Relaxed crystal structures

SrCl4 (P-1), relaxed in r2SCAN:
{"group": "P-1", "cell": {"a": 5.356, "b": 8.081, "c": 7.893, "alpha": 107.25, "beta": 95.36, "gamma": 111.47}, "sites": [["Sr", "2i", 0.1666, 0.3146, 0.101], ["Cl", "2i", 0.2098, 1.0042, 0.8264], ["Cl", "2i", 0.2379, 0.5216, 0.8484], ["Cl", "2i", 0.2822, 0.1683, 0.4051], ["Cl", "2i", 0.3189, 0.6915, 0.4277]]}

Sn2Te5 (C2/m), relaxed in r2SCAN:
{"group": "C2/m", "cell": {"a": 7.588, "b": 4.333, "c": 14.541, "beta": 103.73}, "sites": [["Te", "2a", 0, 0, 0], ["Sn", "4i", 0.3789, 0, 0.1371], ["Te", "4i", 0.7609, 0, 0.2579], ["Te", "4i", 0.0994, 0, 0.4343]]}

Sn2Te5 (C2/m), relaxed in r2SCAN:
{"group": "C2/m", "cell": {"a": 7.661, "b": 4.206, "c": 14.571, "beta": 95.81}, "sites": [["Sn", "4i", 0.3561, 0, 0.1333], ["Te", "2a", 0, 0, 0], ["Te", "4i", 0.2347, 0, 0.4334], ["Te", "4i", 0.2946, 0, 0.7514]]}
